Relaxed point defects in BaO (P63/mmc)

Each is one defect in a periodic cell, named by the atoms that it adds and removes. Nearby atoms may have rearranged, and its site needn't be the most stable one. Unless it was free, the lattice is the bulk crystal's, which may come from another functional.

Ba in place of one O atom (Ba29O27, charge +3, atomic moments summing to 0.5 μB), relaxed in r2SCAN:
56
Lattice="-7.6966 -6.6654 0 -9.6207 3.3327 0 0 0 -13.0642" pbc="T T T"
Ba -13.602 -3.321 -13.019
Ba -7.654 -0.101 -13.015
O -6.01 -1.564 -11.507
O -14.005 -1.112 -11.519
O -11.632 -4.412 -11.438
Ba -7.001 -4.042 -11.375
O -2.027 -1.191 -11.435
O -9.669 -1.138 -11.385
O -7.778 2.223 -11.358
Ba -3.971 -2.332 -9.87
Ba -11.529 -2.247 -9.759
Ba -5.755 1.058 -9.796
Ba -9.733 1.17 -9.802
Ba -9.823 -5.673 -9.72
Ba -15.109 -2.564 -9.397
Ba -7.831 -1.778 -9.401
O -7.633 -4.389 -8.937
O -11.587 -4.433 -8.178
O -13.398 -1.152 -8.118
O -5.703 -1.071 -8.149
O -1.898 -1.041 -8.097
O -7.602 2.024 -8.059
O -9.762 -1.054 -8.039
Ba -11.574 0.055 -6.554
Ba -5.756 -3.332 -6.525
Ba -3.852 -0.012 -6.533
Ba -13.381 -3.395 -6.412
Ba -9.662 -3.307 -6.445
Ba -7.707 0.045 -6.385
Ba -9.612 3.3 -6.449
O -9.591 -5.508 -4.995
O -3.959 -2.253 -4.98
O -7.68 -2.251 -4.936
O -15.347 -2.217 -4.944
O -11.469 -2.229 -4.903
O -9.549 1.187 -4.905
O -5.773 1.115 -4.84
Ba -13.378 -1.137 -3.414
Ba -1.868 -1.056 -3.351
Ba -5.765 -1.037 -3.389
Ba -9.598 -1.09 -3.259
Ba -11.544 -4.467 -3.223
Ba -7.712 -4.436 -3.247
Ba -7.664 2.244 -3.203
O -3.551 -2.07 -1.803
O -9.646 -5.548 -1.662
O -7.723 -2.283 -1.555
O -11.617 -2.235 -1.614
O -9.645 1.054 -1.591
O -5.798 1.054 -1.568
O -15.49 -2.169 -1.542
Ba -5.373 -3.073 -0.654
Ba -9.806 -3.228 -0.107
Ba -9.636 3.126 -0.128
Ba -11.515 -0.009 -0.008
Ba -3.748 0.124 -0.031

Ba in place of one O atom (Ba29O27, charge -1, atomic moments summing to 0.5 μB), loosely relaxed in r2SCAN:
56
Lattice="-7.6966 -6.6654 0 -9.6207 3.3327 0 0 0 -13.0642" pbc="T T T"
Ba -7.661 -0.083 -13.057
Ba -3.799 0.086 -13.056
Ba -13.571 -3.319 -13.046
O -9.659 -0.961 -11.461
O -11.656 -4.411 -11.442
O -2.015 -1.196 -11.444
O -13.328 -1.141 -11.439
O -5.675 -1.029 -11.441
O -7.653 2.097 -11.424
Ba -7.705 -4.434 -11.283
Ba -3.88 -2.316 -9.841
Ba -11.424 -2.22 -9.845
Ba -5.765 1.115 -9.81
Ba -9.649 1.202 -9.84
Ba -7.675 -1.879 -9.653
Ba -9.902 -5.732 -9.648
Ba -15.103 -2.382 -9.647
O -7.688 -4.443 -8.272
O -11.592 -4.448 -8.087
O -13.394 -1.163 -8.089
O -5.743 -1.064 -8.084
O -1.994 -1.146 -8.081
O -9.608 -1.031 -8.08
O -7.659 2.178 -8.086
Ba -7.695 -6.648 -6.562
Ba -9.596 -3.336 -6.57
Ba -5.779 -3.343 -6.562
Ba -13.421 -3.348 -6.468
Ba -11.539 0 -6.547
Ba -7.698 0.043 -6.466
Ba -3.879 -0.026 -6.465
O -9.608 -5.548 -4.965
O -15.402 -2.215 -4.967
O -7.69 -2.233 -4.964
O -11.505 -2.239 -4.93
O -3.883 -2.244 -4.927
O -5.771 1.111 -4.874
O -9.623 1.153 -4.934
Ba -11.549 -4.448 -3.267
Ba -13.476 -1.117 -3.307
Ba -9.619 -1.106 -3.315
Ba -5.784 -1.103 -3.265
Ba -1.933 -1.103 -3.307
Ba -7.692 2.229 -3.267
Ba -7.703 -4.443 -3.236
O -9.663 -5.578 -1.728
O -15.356 -2.234 -1.729
O -11.582 -2.214 -1.684
O -7.717 -2.179 -1.725
O -3.843 -2.193 -1.687
O -9.622 1.088 -1.691
O -5.784 1.121 -1.629
Ba -9.774 -3.23 -0.125
Ba -5.627 -3.241 -0.13
Ba -9.619 3.155 -0.125
Ba -11.547 0.009 -0.022
